Relaxed structures: amorphous As37Se34Te29

A learned potential made each cell by melting and quenching, and DFT then relaxed it at 0 K.

A cell of the glass, with its volume free (As36Se33Te28), relaxed in r2SCAN+rVV10:
97
Lattice="14.47 0 0 0 14.47 0 0 0 14.47" pbc="T T T"
As 9.11 11.72 0.133
As 0.587 11.448 0.258
Te 1.723 5.36 0.399
Te 13.029 13.094 0.539
Te 1.135 0.751 0.57
As 13.575 5.58 0.721
Se 7.028 10.634 0.759
Te 3.281 2.363 1.46
Te 2.478 12.977 1.488
As 12.95 3.351 1.694
As 5.987 4.728 1.754
Se 0.049 10 2.072
Te 7.776 2.838 2.307
As 5.124 0.307 2.626
As 12.779 11.62 2.817
As 11.204 4.713 2.887
Se 6.652 6.772 2.852
Te 13.213 6.416 3.192
Te 9.386 10.099 3.177
Se 2.156 7.29 3.351
Se 10.477 13.254 3.464
Te 6.806 12.724 3.65
Se 6.089 2.008 4.056
As 14.289 13.223 4.066
Te 2.099 1.911 4.171
As 3.408 5.409 4.166
As 3.346 14.103 4.311
Te 10.191 7.76 4.39
Te 4.753 10.841 4.404
Te 12.275 0.444 4.49
As 5.324 6.829 4.878
Te 2.039 9.279 5.136
As 10.143 11.602 5.204
As 11.221 4.236 5.325
Te 12.452 10.169 5.465
Te 9.508 2.263 5.559
Te 13.494 3.046 5.913
As 8.085 8.101 5.961
As 7.069 13.987 5.99
Se 6.087 4.994 6.247
Se 14.183 11.942 6.154
As 8.405 5.627 6.321
Se 2.581 5.311 6.442
Se 4.772 0.022 6.478
As 4.964 11.333 7.093
As 2.716 3.001 7.169
Se 7.27 11.951 7.283
Se 11.987 6.661 7.449
Se 10.603 13.848 7.63
Te 2.694 8.853 7.801
Se 5.242 9.031 7.852
As 10.118 1.712 8.092
Te 9.066 9.119 8.133
Te 1.969 14.114 8.228
Te 12.568 2.687 8.49
Te 5.001 2.601 8.609
Se 8.686 5.374 8.694
As 13.918 6.576 8.877
Se 1.411 3.804 9.069
Se 13.961 8.991 9.112
As 10.339 7.053 9.166
Te 13.995 13.366 9.3
As 9.942 13.116 9.883
As 2.567 12.245 10.027
Se 4.989 4.652 10.115
Se 4.967 12.296 10.303
Se 7.33 0.634 10.39
Se 11.687 11.514 10.379
As 2.324 2.29 10.707
Se 10.836 0.539 11.101
Te 12.981 5.776 11.244
As 0.181 9.309 11.379
As 5.179 0.033 11.485
Se 1.861 7.561 11.482
Te 5.005 8.012 11.617
As 10.048 10.109 11.7
Te 7.824 7.807 11.825
As 14.312 14.082 11.826
Se 9.151 3.506 11.88
As 3.439 4.165 11.904
Te 0.02 2.306 11.989
Se 2.146 13.453 12.106
As 8.764 1.141 12.241
Se 8.561 11.989 12.231
Se 12.799 8.075 12.351
As 5.805 11.196 13.185
Te 4.96 2.596 13.408
Se 5.798 13.595 13.652
As 1.927 7.803 13.895
Se 6.748 5.382 14.041
Se 10.65 9.906 14.049
Se 10.388 6.192 14.063
As 9.567 3.928 14.214
As 4.399 8.105 14.186
Se 11.643 2.601 14.279
Se 3.756 10.441 14.335
As 8.22 7.312 14.39

A cell of the glass, with its volume free (As38Se35Te30), relaxed in r2SCAN+rVV10:
103
Lattice="14.6153 0 0 0 14.6153 0 0 0 14.6153" pbc="T T T"
As 1.775 2.816 0.354
Te 2.546 5.315 0.396
Se 9.126 14.188 0.381
Te 12.851 5.59 0.656
Se 6.346 6.832 0.74
As 11.1 8.937 1.046
As 10.661 1.211 1.075
Te 4.82 0.632 1.312
Se 3.809 9.422 1.273
As 5.251 12.667 1.57
Te 9.977 4.558 1.8
As 6.445 4.655 1.839
As 14.553 2.264 2.088
As 1.731 8.757 2.384
Se 11.055 10.927 2.401
As 5.369 8.078 2.514
Te 13.304 7.512 2.712
Se 0.854 0.176 2.877
Te 7.099 1.113 2.891
As 9.476 6.919 2.895
Te 4.14 4.189 3.041
Se 7.009 9.827 2.972
As 7.305 13.052 2.975
Te 0.807 11.027 3.423
Se 11.097 0.65 3.454
As 2.921 0.844 4.056
Se 0.348 3.62 4.077
As 12.403 10.028 4.206
Se 3.51 13.095 4.184
As 11.511 2.872 4.272
Se 7.73 6.297 4.484
As 11.396 6.645 4.452
Te 2.739 7.516 4.523
As 5.331 10.392 4.612
Te 5.7 2.998 5.03
As 5.866 12.817 5.012
Te 12.353 12.38 5.42
As 0.369 7.066 5.522
As 13.587 2.32 5.65
Se 10.849 8.669 5.625
Se 9.533 2.984 5.715
As 1.785 10.573 5.859
As 9.189 5.371 6.172
Se 2.255 1.15 6.433
Te 5.258 5.357 6.637
Se 14.606 9.179 6.725
Te 6.557 9.34 6.679
Te 8.485 11.768 6.765
Te 10.038 14.311 6.828
As 13.289 4.458 7.015
Se 6.433 0.38 7.218
Se 1.004 12.447 7.165
As 3.114 13.667 7.197
Te 1.177 5.221 7.28
Se 7.442 4.952 7.856
Te 12.239 11.262 7.974
As 6.671 12.832 8.345
Te 4.198 9.902 8.37
Se 13.569 0.317 8.537
Se 12.369 7.768 8.527
As 8.42 0.955 8.56
As 11.633 13.561 9.046
Te 10.659 3.011 9.137
As 3.813 2.941 9.202
Se 13.106 3.837 9.34
Se 10.462 6.666 9.256
As 1.152 7.926 9.494
As 8.834 8.516 9.487
Se 2.909 13.996 9.644
Se 1.484 2.852 9.762
As 4.51 6.66 9.955
As 4.808 0.793 10.052
Se 8.106 13.744 10.088
Te 1.616 10.542 10.152
Se 13.656 7.538 10.578
Te 5.768 10.298 10.61
Se 10.136 10.125 10.737
As 13.417 0.826 10.937
Te 4.991 4.319 11.078
Se 2.401 6.723 11.158
Se 7.961 7.111 11.255
Se 8.111 2.885 11.489
Te 13.376 12.855 11.47
As 1.153 1.376 11.643
As 10.488 2.363 11.683
As 5.723 7.921 11.769
Se 4.735 0.773 12.52
As 10.472 8.5 12.495
As 4.202 13.013 12.574
Se 11.224 4.532 12.69
Te 2.458 9.907 12.734
Se 0.205 3.032 13.178
Te 10.974 13.003 13.19
Te 12.799 9.344 13.592
Te 6.355 12.069 13.818
As 8.129 2.877 13.9
As 9.24 5.138 13.923
Te 0.342 6.964 14.044
Se 9.168 9.524 14.236
Se 5.905 3.716 14.275
Te 1.012 11.575 14.341
Se 2.606 13.662 14.289
Te 12.729 0.082 14.454

A cell of the glass, with its volume free (As36Se33Te28), relaxed in r2SCAN+rVV10:
97
Lattice="14.4403 0 0 0 14.4403 0 0 0 14.4403" pbc="T T T"
As 8.524 5.1 0.083
Se 9.385 1.907 0.201
Te 3.23 6.524 0.29
Te 12.399 10.82 0.687
As 8.063 11.215 0.847
Te 7.106 13.657 0.833
Te 10.864 6.057 0.949
As 1.377 11.914 1.007
Te 13.097 2.362 1.068
As 4.438 1.957 1.16
Se 3.635 12.833 1.334
Te 2.59 3.936 1.558
As 1.373 8.114 1.746
Se 11.205 12.788 1.892
Se 6.254 10.062 1.95
Se 0.096 13.436 2.436
Se 0.299 6.176 2.631
Te 11.552 4.017 2.667
Te 6.249 5.804 2.773
As 9.316 11.7 2.913
As 1.834 0.571 3.085
Te 10.079 9.203 3.086
As 5.015 11.789 3.077
Se 5.706 1.665 3.223
As 7.92 2.694 3.275
Te 13.872 9.749 3.328
As 12.821 7.39 3.531
Se 9.178 0.612 3.801
Se 3.599 10.086 4.005
Te 3.707 5.872 4.078
Se 0.45 2.292 4.15
Te 7.936 6.431 4.819
As 11.135 1.447 4.92
As 8.189 9.053 4.889
As 2.431 14.088 5.341
Te 0.617 12.174 5.54
Se 7.627 3.205 5.656
As 3.645 2.774 6.035
As 13.028 6.818 6.044
As 6.811 0.911 6.08
Se 0.853 6.032 6.216
As 0.614 1.089 6.254
Se 11.539 13.925 6.305
Se 4.35 5.077 6.437
As 4.08 10.408 6.371
Se 5.625 12.249 6.369
As 9.328 12.981 6.628
Te 10.306 3.33 6.655
As 1.667 8.258 6.713
Se 9.713 8.444 6.744
Se 5.708 8.629 6.818
As 13.746 9.086 6.844
Se 12.923 3.438 7.242
Se 4.995 1.485 7.558
Se 1.881 2.595 7.658
Se 8.253 0.344 7.879
Te 1.536 11.642 8.09
Se 10.066 11.791 8.592
As 9.063 9.575 8.735
As 6.334 12.012 8.66
As 6.532 9.508 8.903
As 13.309 1.806 8.998
Te 2.937 7.977 9.053
Se 7.707 3.497 9.152
As 5.499 4.231 9.168
Te 13.008 8.706 9.348
As 0.069 5.113 9.457
As 12.27 6.204 9.5
Te 14.181 13.016 9.838
Te 10.867 1.205 9.871
Te 4.166 12.459 10.124
As 8.239 5.952 10.487
Se 5.85 6.238 10.53
Se 4.231 2.709 10.679
Se 13.975 3.247 10.868
As 1.258 8.549 11.018
Te 7.784 0.14 11.466
Se 1.216 6.094 11.468
Se 7.768 11.998 11.519
As 14.434 11.438 11.93
Te 8.681 8.266 12
Te 11.837 6.572 12.068
Se 8.563 4.291 12.229
Te 12.021 0.51 12.281
Se 5.47 9.462 12.353
As 5.489 11.907 12.37
Se 12.102 11.44 12.494
As 4.299 4.016 12.647
Te 3.04 9.203 13.15
Se 1.094 13.103 13.347
As 14.071 5.853 13.355
Te 2.162 2.718 13.479
As 11.404 2.746 13.519
As 9.185 14.166 13.679
Te 14.249 8.39 14.013
Se 6.015 2.952 14.137
Te 7.332 7.389 14.248

A cell of the glass, with its volume free (As38Se35Te30), relaxed in r2SCAN+rVV10:
103
Lattice="14.7066 0 0 0 14.7066 0 0 0 14.7066" pbc="T T T"
Te 8.988 5.98 0.094
As 2.666 11.781 0.073
Te 0.034 14.421 0.077
Se 12.636 2.509 0.151
Se 3.606 9.476 0.155
As 11.261 12.88 0.238
As 7.342 9.191 0.379
Te 14.259 10.443 0.387
Se 4.523 13.268 0.597
Se 10.437 10.712 0.896
As 11.155 3.873 1.506
As 13.397 12.636 1.497
Se 9.869 1.873 1.686
Te 13.449 6.948 1.668
As 5.408 9.966 1.716
Te 5.371 3.588 1.898
Te 1.344 1.049 2.149
As 8.648 11.737 2.248
As 0.418 3.501 2.299
Te 2.912 7.198 2.482
As 14.575 9.198 2.736
As 5.364 7.929 3.194
As 8.414 2.43 3.523
Te 1.861 12.158 3.46
Te 4.666 1.595 3.631
Te 9.105 5.4 3.625
Te 7.105 0.171 3.677
Se 8.137 9.882 3.687
Se 10.115 13.077 3.727
Te 12.781 3.822 3.764
Se 12.602 10.094 3.857
Se 10.89 7.245 4.089
Se 1.802 3.646 4.293
Se 5.341 12.228 4.345
Te 12.083 1.235 4.44
As 2.528 5.92 4.764
Se 14.639 13.172 4.783
Se 0.405 6.983 5.217
Se 4.65 8.923 5.315
As 9.791 1.939 5.561
As 10.029 11.593 5.638
As 6.425 10.56 5.75
As 13.802 11.131 5.731
As 3.358 12.164 5.661
As 10.285 4.371 5.842
Se 6.725 3.572 5.978
Se 3.176 14.557 6.124
As 10.089 8.173 6.188
As 7.889 6.982 6.321
Se 12.043 12.505 6.689
Se 8.446 13.06 6.754
As 5.301 0.135 7.328
Te 13.912 1.56 7.308
As 8.334 4.73 7.381
Te 4.884 2.72 7.586
As 0.447 7.221 7.615
Se 4.676 6.152 7.911
Se 11.473 7.178 7.945
Se 1.303 5.002 8.021
Te 12.553 3.776 8.18
As 2.437 8.609 8.221
Te 5.189 11.381 8.227
Se 7.508 8.37 8.272
As 12.393 9.387 8.609
Te 1.786 13.777 8.818
As 7.68 12.147 8.915
Se 0.98 10.335 9.093
Te 1.366 1.774 9.154
Te 10.303 2.786 9.473
As 3.136 5.247 9.568
As 6.277 6.715 9.595
Se 10.545 10.565 9.57
As 4.706 14.007 9.608
Se 11.812 14.034 9.66
Se 7.214 14.294 9.868
As 2.579 7.505 10.446
Te 13.968 9.05 10.656
Te 10.449 6.032 10.802
Te 5.945 3.387 10.899
As 11.931 1.384 10.986
Se 4.812 8.15 10.965
Te 3.985 1.405 11.244
Se 7.814 9.23 11.44
As 10.38 13.234 11.399
Te 1.337 13.745 11.62
As 9.988 10.095 11.922
Te 2.645 11.35 12.197
Se 10.107 0.712 12.425
Te 0.721 3.507 12.352
Te 11.496 7.976 12.444
Te 12.771 4.102 12.825
Se 9.396 4.553 12.782
Se 12.217 12.374 12.814
As 6.498 10.402 13.094
Se 3.659 5.754 13.187
As 5.705 13.717 13.245
As 5.625 4.271 13.329
Se 7.752 12.408 13.607
Se 6.75 1.003 14.138
Te 0.403 7.018 14.168
As 4.698 2.25 14.448
As 1.825 4.796 14.415
Se 6.61 6.968 14.514

A cell of the glass, with its volume free (As36Se33Te28), relaxed in r2SCAN+rVV10:
97
Lattice="14.5013 0 0 0 14.5013 0 0 0 14.5013" pbc="T T T"
Te 10.467 12.957 0.065
Te 11.293 6.407 0.169
Te 7.015 5.626 0.578
As 3.347 2.831 0.68
Se 5.643 11.254 0.733
As 8.951 9.408 0.825
Te 6.132 0.117 1.016
Te 10.096 1.448 1.396
Te 5.64 7.842 1.7
Se 0.098 4.143 1.794
Te 1.9 10.253 1.836
Se 9.024 11.661 1.765
As 7.583 2.019 2.073
Se 4.796 3.799 2.359
As 14.313 6.477 2.435
Te 10.691 4.018 2.558
Se 12.992 12.414 2.624
Se 1.971 0.651 2.801
Te 2.313 6.968 3.106
Te 8.305 5.204 3.152
As 12.085 10.258 3.261
Se 12.871 1.243 3.385
As 3.058 4.545 3.885
Te 4.206 10.896 3.932
As 11.549 13.803 3.971
Se 7.351 1.045 4.249
As 3.733 14.193 4.178
Se 14.018 9.528 4.541
As 0.367 0.594 4.589
Te 13.35 5.508 4.72
Se 10.499 10.829 4.966
Se 4.735 5.681 5.216
As 9.386 1.731 5.314
Te 6.473 12.004 5.328
Te 11.133 7.037 5.375
Se 0.699 2.827 5.53
Te 2.419 12.321 5.49
Se 3.915 1.474 5.839
As 8.819 4.076 6.033
Se 12.448 13.712 6.232
Se 7.771 7.833 6.409
As 2.782 6.241 6.647
As 13.681 10.069 6.817
Te 12.955 2.899 6.881
As 11.694 11.524 6.916
Se 3.191 8.563 7.035
Te 6.51 3.732 7.208
Se 8.843 0.576 7.343
As 8.322 9.853 7.533
As 6.027 10.772 7.57
Te 12.064 8.134 7.704
As 3.55 0.129 7.778
Se 1.107 0.324 7.911
As 9.973 3.732 8.252
Te 0.135 3.99 8.81
As 7.422 6.8 8.774
As 7.987 2.328 8.87
Se 3.58 5.642 8.877
As 4.37 7.905 9.099
Se 4.107 2.024 9.221
Se 9.63 5.858 9.281
Te 6.663 12.674 9.312
As 0.852 8.112 9.765
Se 8.132 8.877 9.781
As 12.928 5.45 10.101
Se 2.535 12.36 10.187
As 0.956 14.217 10.192
As 9.794 0.481 10.58
Se 14.018 9.967 10.615
As 9.912 12.469 10.571
Se 2.903 8.712 10.857
Se 12.297 12.837 11.058
Te 2.518 1.619 11.26
Se 5.669 11.392 11.289
As 13.32 1.904 11.368
Te 6.549 3.883 11.427
Se 0.25 6.413 11.407
Te 6.253 6.599 11.57
As 4.138 13.348 11.6
Se 11.94 3.815 11.67
Se 7.922 0.398 12.076
As 11.626 0.309 12.284
As 8.595 12.605 12.744
As 11.951 8.165 12.77
As 0.615 10.08 12.77
Te 9.758 9.66 12.867
Te 8.728 3.576 13.243
As 9.015 6.22 13.315
Te 0.407 12.667 13.342
Te 2.925 4.824 13.514
Te 0.166 1.756 13.683
Se 5.127 1.8 13.886
As 0.344 4.402 13.908
Se 2.948 12.908 13.854
Se 13.437 9.241 14.296
As 6.674 9.3 14.277
As 3.51 10.435 14.384

A cell of the glass, with its volume free (As38Se35Te30), relaxed in r2SCAN+rVV10:
103
Lattice="14.7542 0 0 0 14.7542 0 0 0 14.7542" pbc="T T T"
As 1.801 11.293 0.137
Se 8.701 3.611 0.192
Se 8.819 12.424 0.537
Te 2.226 7.149 0.847
As 6.399 3.474 0.891
Te 11.174 0.261 1.198
Se 4.524 13.633 1.221
As 2.637 3.498 1.386
As 12.345 7.657 1.405
Te 14.452 11.149 1.771
Se 10.325 8.908 1.875
As 10.724 12.57 2.082
As 13.594 0.545 2.34
As 9.696 2.97 2.324
Te 0.91 5.239 2.304
Se 7.05 9.718 2.709
Se 2.177 1.603 2.81
As 6.068 7.495 2.808
As 4.614 1.493 2.947
Se 3.742 8.111 2.891
As 6.229 13.115 2.88
Se 8.051 1.341 3.058
Te 12.045 5.921 3.409
Se 13.431 2.451 3.747
As 11.553 9.768 3.768
As 5.288 10.967 3.791
Se 8.696 4.614 3.9
Te 1.241 10.42 3.941
Te 13.273 13.346 4.136
Te 9.292 12.958 4.255
Te 4.925 3.64 4.429
Te 2.572 12.767 4.428
Se 5.323 14.646 4.627
As 11.324 1.768 4.719
As 7.4 2.823 4.912
Se 5.774 6.984 5.203
As 11.464 7.698 5.223
Se 9.9 10.634 5.259
Se 6.307 11.56 5.933
Se 13.737 8.016 5.985
Se 2.312 4.729 6.338
As 7.932 6.711 6.269
Te 10.782 3.756 6.373
Te 12.169 14.673 6.375
As 13.411 10.357 6.508
Te 1.104 13.846 6.692
As 5.721 9.485 7.039
As 2.789 2.51 7.149
As 8.595 0.197 7.41
As 0.098 4.711 7.354
Te 2.124 8.831 7.367
Se 0.35 2.328 7.637
Se 7.926 8.717 7.652
Te 3.356 12.684 7.813
Se 7.244 5.009 7.906
Se 6.245 0.295 8.063
As 11.692 9.808 8.269
As 0.397 10.581 8.275
Te 8.726 12.477 8.363
Te 12.147 2.571 8.494
Se 4.435 6.754 8.654
Te 11.126 6.185 8.866
Se 9.183 1.561 9.358
Te 5.225 10.539 9.446
Te 11.285 12.167 9.354
Se 0.572 5.571 9.606
Te 3.545 2.824 9.656
As 6.63 6.506 9.677
As 3.334 8.623 9.695
Te 0.142 14.148 9.716
Te 13.64 9.166 9.918
As 6.93 1.22 10.224
Te 2.391 12.871 10.417
As 12.085 4.414 10.528
As 1.178 3.499 10.652
Te 10.15 7.812 10.974
Se 6.27 4.722 11.277
Se 12.019 0.524 11.403
Se 9.983 3.811 11.579
Se 7.688 14.103 11.557
As 7.189 9.815 11.951
Te 12.581 7.001 12.365
As 13.445 12.062 12.403
As 14.135 0.967 12.514
Se 5.655 8.04 12.544
As 5.521 13.715 12.489
As 2.222 4.63 12.661
Te 0.598 10.32 12.739
As 10.694 1.921 12.921
As 7.151 6.152 13.02
Se 0.725 6.42 13.101
As 9.815 11.484 13.297
Se 8.975 9.22 13.548
Te 5.635 11.272 13.512
Se 5.374 2.081 13.942
Te 12.957 2.814 14.038
Se 12.025 10.901 14.039
Se 1.591 2.72 14.08
As 14.116 13.788 14.107
Se 1.756 13.585 14.19
Te 11.234 5.965 14.529
As 6.27 14.716 14.615
Se 5.532 5.523 14.697
